Relaxed structures: I-42d AgGaTe2(101) on Cmcm CaSO4(001)

2 cells of AgGaTe2(101) on 4 of CaSO4(001), with [010] along [010]; the film is strained by +2.0% and −2.2% in the plane and +0.5% along its normal. The learned potential PET-MAD placed the film on the substrate, for up to three pairs of terminations. DFT then relaxed up to 6 Å on each side of the interface, with the rest of the substrate held and the rest of the film rigid, and the same atoms of each slab alone.

The interface (16 Ag, 24 Ca, 16 Ga, 96 O, 24 S and 32 Te atoms), relaxed in r2SCAN+rVV10:
208
Lattice="-4.1084 4.6169 0 -10.3769 -9.2339 0 0 0 57.6" pbc="T T F"
O -10.627 -3.744 7.178
O -5.979 -3.744 7.178
O -5.439 0.873 7.178
O -0.79 0.873 7.178
O -11.495 -6.206 8.289
O -12.725 -3.164 8.295
O -8.076 -3.164 8.295
S -11.241 -3.049 8.308
S -6.593 -3.049 8.308
O -10.955 -1.589 8.289
O -6.306 -1.589 8.289
O -7.536 1.453 8.295
O -2.888 1.453 8.295
S -6.053 1.568 8.308
S -1.405 1.568 8.308
O -5.766 3.028 8.289
Ca -9.239 -5.302 8.398
Ca -8.699 -0.685 8.398
Ca -4.05 -0.685 8.398
Ca -3.51 3.932 8.398
O -10.694 -3.658 9.553
O -6.045 -3.658 9.553
O -5.505 0.959 9.553
O -0.857 0.959 9.553
O -8.987 -5.573 10.666
O -8.447 -0.956 10.666
O -3.799 -0.956 10.666
O -3.259 3.661 10.666
Ca -10.447 -3.93 11.842
Ca -5.799 -3.93 11.842
Ca -5.259 0.687 11.842
Ca -0.611 0.687 11.842
O -8.71 -7.676 11.857
S -8.401 -6.232 11.854
O -11.579 -6.093 11.859
O -6.93 -6.093 11.859
O -8.171 -3.06 11.857
O -3.522 -3.06 11.857
S -7.861 -1.615 11.854
S -3.213 -1.615 11.854
O -6.39 -1.476 11.859
O -1.742 -1.476 11.859
O -2.982 1.557 11.857
S -2.673 3.002 11.854
O -8.995 -5.563 13.031
O -8.455 -0.946 13.031
O -3.807 -0.946 13.031
O -3.267 3.671 13.031
O -10.678 -3.671 14.157
O -6.03 -3.671 14.157
O -5.49 0.946 14.157
O -0.842 0.946 14.157
O -11.499 -6.185 15.337
Ca -9.223 -5.307 15.337
O -12.735 -3.148 15.337
O -8.086 -3.148 15.337
S -11.266 -3.011 15.337
S -6.618 -3.011 15.337
O -10.959 -1.568 15.337
O -6.311 -1.568 15.337
Ca -8.683 -0.69 15.337
Ca -4.035 -0.69 15.337
O -7.546 1.469 15.337
O -2.898 1.469 15.337
S -6.078 1.606 15.337
S -1.429 1.606 15.337
O -5.771 3.049 15.337
Ca -3.495 3.927 15.337
O -10.678 -3.671 16.517
O -6.03 -3.671 16.517
O -5.49 0.946 16.517
O -0.842 0.946 16.517
O -8.995 -5.563 17.643
O -8.455 -0.946 17.643
O -3.807 -0.946 17.643
O -3.267 3.671 17.643
O -8.715 -7.666 18.823
S -8.408 -6.223 18.823
O -11.588 -6.086 18.823
O -6.939 -6.086 18.823
Ca -10.451 -3.927 18.823
Ca -5.802 -3.927 18.823
O -8.175 -3.049 18.823
O -3.526 -3.049 18.823
S -7.868 -1.606 18.823
S -3.219 -1.606 18.823
O -6.399 -1.469 18.823
O -1.751 -1.469 18.823
Ca -5.262 0.69 18.823
Ca -0.614 0.69 18.823
O -2.986 1.568 18.823
S -2.679 3.011 18.823
O -8.995 -5.563 20.002
O -8.455 -0.946 20.002
O -3.807 -0.946 20.002
O -3.267 3.671 20.002
O -10.678 -3.671 21.129
O -6.03 -3.671 21.129
O -5.49 0.946 21.129
O -0.842 0.946 21.129
O -11.504 -6.179 22.309
Ca -9.233 -5.295 22.301
O -12.75 -3.14 22.291
O -8.097 -3.136 22.297
S -11.279 -2.999 22.301
S -6.626 -2.997 22.301
O -10.969 -1.554 22.294
O -6.312 -1.554 22.293
Ca -8.691 -0.681 22.299
Ca -4.031 -0.692 22.315
O -7.549 1.47 22.315
O -2.902 1.465 22.316
S -6.077 1.603 22.317
S -1.431 1.608 22.312
O -5.765 3.049 22.323
Ca -3.493 3.926 22.321
O -11.213 -8.285 23.497
O -10.696 -3.657 23.491
O -6.038 -3.655 23.489
O -5.489 0.933 23.499
O -13.61 -5.562 24.617
O -9.022 -5.563 24.57
O -3.808 -0.984 24.617
O -8.426 -0.929 24.567
Ca -5.813 -3.926 25.748
Ca -10.972 -8.548 25.787
S -8.453 -6.153 25.81
O -6.968 -6.052 25.797
Ca -10.472 -3.909 25.762
O -8.2 -3.03 25.79
S -7.923 -1.57 25.81
S -3.211 -1.603 25.83
O -1.73 -1.497 25.799
Ca -5.242 0.657 25.802
O -2.981 1.571 25.841
O -8.749 -7.613 25.854
O -11.598 -6.071 25.897
O -3.524 -3.054 25.878
O -6.437 -1.45 25.878
S -2.703 3.034 25.854
O -9.033 -5.424 26.936
O -8.588 -0.909 26.932
O -3.773 -0.892 26.987
O -3.342 3.696 26.992
Te -9.453 -7.723 29.267
Te -6.356 -0.64 29.265
Ag -3.812 -1.257 29.623
Ag -11.091 -3.718 29.831
Ag -6.06 -3.015 30.528
Ag -13.429 -5.459 30.569
Te -8.772 -4.002 31.027
Te -5.728 2.948 31.037
Ga -9.431 -6.545 31.572
Ga -6.305 0.415 31.612
Te -11.958 -6.799 32.381
Te -8.845 0.132 32.376
Ga -9.478 -2.368 33
Ga -2.245 -0.042 33.018
Te -12.023 -2.558 33.632
Te -4.788 -0.238 33.648
Ag -12.644 -5.114 34.438
Ag -5.402 -2.805 34.438
Te -8.067 -2.993 35.144
Te -0.824 -0.685 35.144
Ag -8.572 -5.613 35.85
Ag -5.438 1.312 35.85
Te -11.201 -5.924 36.649
Te -8.067 1.002 36.649
Ga -8.585 -1.513 37.256
Ga -1.343 0.796 37.256
Te -11.108 -1.847 37.957
Te -3.865 0.462 37.957
Ga -11.727 -4.312 38.66
Ga -4.484 -2.003 38.66
Te -14.284 -4.523 39.268
Te -7.042 -2.214 39.268
Ag -7.635 -4.792 40.063
Ag -4.501 2.133 40.063
Te -10.3 -4.98 40.769
Te -3.058 -2.672 40.769
Ag -10.806 -7.601 41.475
Ag -7.671 -0.675 41.475
Te -10.3 -0.986 42.274
Te -3.058 1.323 42.274
Ga -10.819 -3.5 42.881
Ga -3.576 -1.191 42.881
Te -13.341 -3.834 43.582
Te -6.098 -1.525 43.582
Ga -6.717 -3.991 44.285
Ga -3.583 2.935 44.285
Te -9.275 -4.202 44.893
Te -6.141 2.724 44.893
Ag -9.926 -6.768 45.684
Ag -6.792 0.157 45.684
Te -5.336 -4.66 46.415
Te -2.201 2.266 46.415
Ag -9.704 -2.697 47.195
Ag -2.462 -0.388 47.195
Te -12.422 -3.027 47.765
Te -5.179 -0.719 47.765
Ga -13.111 -5.498 48.556
Ga -5.868 -3.19 48.556
Ga -9.287 -5.75 49.21
Ga -6.153 1.175 49.21
Te -8.327 -3.366 49.511
Te -5.192 3.559 49.511
Te -11.467 -6.255 50.431
Te -8.333 0.67 50.431

The strained slab of I-42d AgGaTe2(101) alone (16 Ag, 16 Ga and 32 Te atoms), relaxed in r2SCAN+rVV10:
64
Lattice="-4.1084 4.6169 0 -10.3769 -9.2339 0 0 0 34.56" pbc="T T F"
Te -9.439 -7.634 6.668
Te -6.305 -0.708 6.667
Ag -11.088 -3.582 7.345
Ag -3.845 -1.271 7.343
Ag -13.377 -5.339 8.058
Ag -6.131 -3.03 8.057
Te -8.797 -3.998 8.554
Te -5.664 2.927 8.554
Ga -9.437 -6.554 9.028
Ga -6.303 0.371 9.027
Te -11.964 -6.81 9.845
Te -8.83 0.115 9.845
Ga -9.491 -2.368 10.514
Ga -2.248 -0.059 10.514
Te -12.042 -2.57 11.111
Te -4.8 -0.261 11.111
Ag -12.635 -5.136 11.922
Ag -5.393 -2.828 11.922
Te -8.058 -3.016 12.629
Te -0.815 -0.708 12.629
Ag -8.563 -5.636 13.335
Ag -5.429 1.289 13.335
Te -11.192 -5.947 14.134
Te -8.058 0.979 14.134
Ga -8.576 -1.535 14.741
Ga -1.334 0.773 14.741
Te -11.099 -1.869 15.441
Te -3.856 0.439 15.441
Ga -11.718 -4.335 16.145
Ga -4.475 -2.026 16.145
Te -14.275 -4.546 16.753
Te -7.032 -2.237 16.753
Ag -7.626 -4.815 17.547
Ag -4.492 2.11 17.547
Te -10.291 -5.003 18.254
Te -3.049 -2.695 18.254
Ag -10.796 -7.624 18.959
Ag -7.662 -0.698 18.959
Te -10.291 -1.009 19.759
Te -3.049 1.3 19.759
Ga -10.81 -3.523 20.366
Ga -3.567 -1.214 20.366
Te -13.332 -3.857 21.066
Te -6.089 -1.548 21.066
Ga -6.708 -4.014 21.77
Ga -3.574 2.912 21.77
Te -9.266 -4.225 22.378
Te -6.131 2.701 22.378
Ag -9.917 -6.791 23.169
Ag -6.783 0.134 23.169
Te -5.327 -4.683 23.899
Te -2.192 2.243 23.899
Ag -9.695 -2.719 24.68
Ag -2.453 -0.411 24.68
Te -12.413 -3.05 25.25
Te -5.17 -0.742 25.25
Ga -13.102 -5.521 26.041
Ga -5.859 -3.213 26.041
Ga -9.278 -5.773 26.695
Ga -6.144 1.152 26.695
Te -8.318 -3.389 26.995
Te -5.183 3.536 26.995
Te -11.458 -6.278 27.916
Te -8.324 0.648 27.916

The interface (16 Ag, 24 Ca, 16 Ga, 96 O, 24 S and 32 Te atoms), relaxed in r2SCAN+rVV10:
208
Lattice="-4.1084 4.6169 0 -10.3769 -9.2339 0 0 0 57.6" pbc="T T F"
O -10.627 -3.744 7.166
O -5.979 -3.744 7.166
O -5.439 0.873 7.166
O -0.79 0.873 7.166
O -11.495 -6.206 8.278
O -12.725 -3.164 8.284
O -8.076 -3.164 8.284
S -11.241 -3.049 8.296
S -6.593 -3.049 8.296
O -10.955 -1.589 8.278
O -6.306 -1.589 8.278
O -7.536 1.453 8.284
O -2.888 1.453 8.284
S -6.053 1.568 8.296
S -1.405 1.568 8.296
O -5.766 3.028 8.278
Ca -9.239 -5.302 8.387
Ca -8.699 -0.685 8.387
Ca -4.05 -0.685 8.387
Ca -3.51 3.932 8.387
O -10.694 -3.658 9.542
O -6.045 -3.658 9.542
O -5.505 0.959 9.542
O -0.857 0.959 9.542
O -8.987 -5.573 10.655
O -8.447 -0.956 10.655
O -3.799 -0.956 10.655
O -3.259 3.661 10.655
O -8.71 -7.676 11.846
S -8.401 -6.232 11.843
O -11.579 -6.093 11.848
O -6.93 -6.093 11.848
Ca -10.447 -3.93 11.831
Ca -5.799 -3.93 11.831
O -8.171 -3.06 11.846
O -3.522 -3.06 11.846
S -7.861 -1.615 11.843
S -3.213 -1.615 11.843
O -6.39 -1.476 11.848
O -1.742 -1.476 11.848
Ca -5.259 0.687 11.831
Ca -0.611 0.687 11.831
O -2.982 1.557 11.846
S -2.673 3.002 11.843
O -8.995 -5.563 13.02
O -8.455 -0.946 13.02
O -3.807 -0.946 13.02
O -3.267 3.671 13.02
O -10.678 -3.671 14.146
O -6.03 -3.671 14.146
O -5.49 0.946 14.146
O -0.842 0.946 14.146
O -11.499 -6.185 15.326
Ca -9.223 -5.307 15.326
O -12.735 -3.148 15.326
O -8.086 -3.148 15.326
S -11.266 -3.011 15.326
S -6.618 -3.011 15.326
O -10.959 -1.568 15.326
O -6.311 -1.568 15.326
Ca -8.683 -0.69 15.326
Ca -4.035 -0.69 15.326
O -7.546 1.469 15.326
O -2.898 1.469 15.326
S -6.078 1.606 15.326
S -1.429 1.606 15.326
O -5.771 3.049 15.326
Ca -3.495 3.927 15.326
O -10.678 -3.671 16.505
O -6.03 -3.671 16.505
O -5.49 0.946 16.505
O -0.842 0.946 16.505
O -8.995 -5.563 17.632
O -8.455 -0.946 17.632
O -3.807 -0.946 17.632
O -3.267 3.671 17.632
O -8.715 -7.666 18.811
S -8.408 -6.223 18.811
O -11.588 -6.086 18.811
O -6.939 -6.086 18.811
Ca -10.451 -3.927 18.811
Ca -5.802 -3.927 18.811
O -8.175 -3.049 18.811
O -3.526 -3.049 18.811
S -7.868 -1.606 18.811
S -3.219 -1.606 18.811
O -6.399 -1.469 18.811
O -1.751 -1.469 18.811
Ca -5.262 0.69 18.811
Ca -0.614 0.69 18.811
O -2.986 1.568 18.811
S -2.679 3.011 18.811
O -8.995 -5.563 19.991
O -8.455 -0.946 19.991
O -3.807 -0.946 19.991
O -3.267 3.671 19.991
O -10.678 -3.671 21.117
O -6.03 -3.671 21.117
O -5.49 0.946 21.117
O -0.842 0.946 21.117
S -11.815 -7.614 22.289
O -11.503 -6.171 22.284
Ca -9.222 -5.302 22.296
O -12.741 -3.142 22.295
O -8.09 -3.147 22.307
S -11.269 -3.006 22.297
S -6.617 -3.009 22.303
O -10.957 -1.561 22.298
O -6.312 -1.562 22.302
Ca -8.681 -0.691 22.315
Ca -4.042 -0.682 22.286
O -7.557 1.473 22.291
O -2.908 1.479 22.287
S -6.086 1.615 22.293
O -5.778 3.06 22.289
Ca -3.5 3.935 22.288
O -11.226 -8.274 23.476
O -10.682 -3.67 23.484
O -6.026 -3.669 23.49
O -5.498 0.955 23.481
O -13.628 -5.564 24.564
O -8.98 -5.578 24.581
O -8.45 -0.944 24.633
O -3.817 -0.944 24.566
Ca -10.984 -8.54 25.721
Ca -5.261 0.698 25.75
O -8.726 -7.653 25.842
S -8.433 -6.193 25.821
O -6.949 -6.078 25.845
Ca -10.452 -3.941 25.76
Ca -5.795 -3.92 25.796
O -3.537 -3.011 25.826
S -3.241 -1.552 25.793
O -1.759 -1.445 25.784
O -3.003 1.583 25.813
S -2.729 3.047 25.81
O -11.621 -6.065 25.854
O -8.175 -3.035 25.864
S -7.897 -1.573 25.863
O -6.414 -1.44 25.882
O -3.822 -0.84 26.935
O -3.382 3.718 26.933
O -9.05 -5.5 26.952
O -8.518 -0.905 27.012
Te -4.332 -3.015 29.153
Te -11.301 -5.249 29.355
Te -4.34 1.168 30.041
Te -7.477 -5.766 30.101
Ga -9.11 -0.514 30.39
Ga -1.88 1.875 30.393
Ga -4.811 -1.261 31.007
Ga -12.081 -3.521 31.115
Te -10.514 -8.606 31.806
Te -7.33 -1.647 31.833
Ag -7.968 -4.311 32.388
Ag -4.835 2.561 32.373
Te -10.636 -4.227 33.203
Te -3.399 -1.909 33.155
Ag -11.121 -6.865 33.868
Ag -7.993 0.087 33.879
Te -6.517 -4.868 34.694
Te -3.383 2.057 34.694
Ga -11.144 -2.765 35.301
Ga -3.901 -0.457 35.301
Te -9.558 -7.716 36.001
Te -6.424 -0.791 36.001
Ga -7.043 -3.256 36.705
Ga -3.909 3.669 36.705
Te -9.6 -3.467 37.313
Te -2.358 -1.159 37.313
Ag -10.194 -6.045 38.107
Ag -7.059 0.88 38.107
Te -12.859 -6.233 38.814
Te -5.616 -3.925 38.814
Ag -10.23 -1.928 39.52
Ag -2.987 0.38 39.52
Te -8.751 -6.855 40.319
Te -5.616 0.07 40.319
Ga -13.377 -4.753 40.926
Ga -6.135 -2.444 40.926
Te -8.657 -2.778 41.626
Te -1.414 -0.47 41.626
Ga -9.276 -5.243 42.33
Ga -6.142 1.682 42.33
Te -11.834 -5.454 42.938
Te -4.591 -3.146 42.938
Ag -9.293 -1.107 43.732
Ag -2.05 1.202 43.732
Te -7.85 -5.912 44.439
Te -4.715 1.013 44.439
Ag -12.463 -3.915 45.145
Ag -5.221 -1.607 45.145
Te -7.838 -1.905 45.963
Te -0.595 0.404 45.963
Ga -8.338 -4.42 46.554
Ga -5.204 2.506 46.554
Te -10.88 -4.783 47.23
Te -3.638 -2.474 47.23
Ga -11.44 -7.266 48.052
Ga -8.306 -0.341 48.052
Te -6.817 -5.325 48.517
Te -3.683 1.601 48.517
Ag -12.22 -3.227 49.011
Ag -4.977 -0.918 49.011
Ag -7.006 -2.985 49.69
Ag -3.872 3.941 49.69
Te -10.381 -7.412 50.426
Te -7.247 -0.487 50.426

The strained slab of I-42d AgGaTe2(101) alone (16 Ag, 16 Ga and 32 Te atoms), relaxed in r2SCAN+rVV10:
64
Lattice="-4.1084 4.6169 0 -10.3769 -9.2339 0 0 0 34.56" pbc="T T F"
Te -11.509 -5.27 6.651
Te -4.269 -2.963 6.652
Te -7.456 -5.759 7.586
Te -4.32 1.166 7.587
Ga -9.101 -0.446 7.884
Ga -1.857 1.865 7.884
Ga -12.032 -3.559 8.533
Ga -4.79 -1.25 8.534
Te -10.469 -8.564 9.303
Te -7.335 -1.64 9.303
Ag -7.956 -4.306 9.879
Ag -4.822 2.62 9.879
Te -10.628 -4.239 10.665
Te -3.385 -1.931 10.665
Ag -11.126 -6.858 11.377
Ag -7.992 0.067 11.377
Te -6.516 -4.891 12.186
Te -3.381 2.035 12.186
Ga -11.142 -2.788 12.793
Ga -3.9 -0.479 12.793
Te -9.556 -7.739 13.494
Te -6.422 -0.813 13.494
Ga -7.041 -3.279 14.197
Ga -3.907 3.647 14.197
Te -9.598 -3.49 14.805
Te -2.356 -1.181 14.805
Ag -10.192 -6.068 15.6
Ag -7.058 0.858 15.6
Te -12.857 -6.256 16.306
Te -5.615 -3.947 16.306
Ag -10.228 -1.951 17.012
Ag -2.986 0.358 17.012
Te -8.749 -6.878 17.812
Te -5.614 0.047 17.812
Ga -13.376 -4.775 18.418
Ga -6.133 -2.467 18.418
Te -8.655 -2.801 19.119
Te -1.413 -0.492 19.119
Ga -9.274 -5.266 19.822
Ga -6.14 1.659 19.822
Te -11.832 -5.477 20.43
Te -4.589 -3.169 20.43
Ag -9.291 -1.13 21.225
Ag -2.048 1.179 21.225
Te -7.848 -5.935 21.931
Te -4.714 0.991 21.931
Ag -12.461 -3.938 22.637
Ag -5.219 -1.629 22.637
Te -7.836 -1.927 23.456
Te -0.593 0.381 23.456
Ga -8.336 -4.442 24.047
Ga -5.202 2.483 24.047
Te -10.879 -4.805 24.722
Te -3.636 -2.497 24.722
Ga -11.438 -7.289 25.544
Ga -8.304 -0.363 25.544
Te -6.815 -5.347 26.009
Te -3.681 1.578 26.009
Ag -12.218 -3.25 26.503
Ag -4.975 -0.941 26.503
Ag -7.004 -3.007 27.183
Ag -3.87 3.918 27.183
Te -10.379 -7.435 27.918
Te -7.245 -0.509 27.918
